Relaxed surfaces of Al6WO12 (R-3)

Miller indices refer to the conventional cell with roughly a = 5.4 Å, c = 23.9 Å. A slab's termination, or an adsorbate's site, needn't be the most stable one. Unless it was free, the lattice is the bulk crystal's, which may come from another functional.

A (0001) slab (12 Al, 24 O and 2 W atoms), relaxed in r2SCAN:
38
Lattice="5.1922 0 0 -2.5961 4.4965 0 0 0 30.7181" pbc="T T F"
O 3.443 0 7.36
O 0.875 1.515 7.36
O -1.721 2.981 7.36
Al 1.728 0 7.938
Al -0.864 1.496 7.938
Al 1.732 3 7.938
O 1.542 0 9.61
O -0.771 1.336 9.61
O 1.825 3.161 9.61
W 0 0 10.735
O 3.651 0.001 11.861
O 0.771 1.334 11.861
O 3.366 3.162 11.861
Al 3.466 0.001 13.533
Al 0.864 1.495 13.533
Al 3.459 3.001 13.533
O -0.874 1.516 14.101
O 1.72 2.981 14.101
O -0.846 4.495 14.101
O 3.472 0.017 16.617
O 0.874 1.481 16.617
O 3.442 2.999 16.617
Al -0.864 1.503 17.185
Al 1.726 2.997 17.185
Al -0.863 4.493 17.185
O -0.771 1.664 18.857
O 1.541 2.997 18.857
O -0.77 4.333 18.857
W 0 2.998 19.983
O 0.771 1.662 21.108
O -1.542 2.998 21.108
O 0.771 4.333 21.108
Al 0.864 1.502 22.78
Al -1.728 2.998 22.78
Al 0.864 4.494 22.78
O 1.721 0.016 23.358
O 4.317 1.483 23.358
O 1.75 2.998 23.358
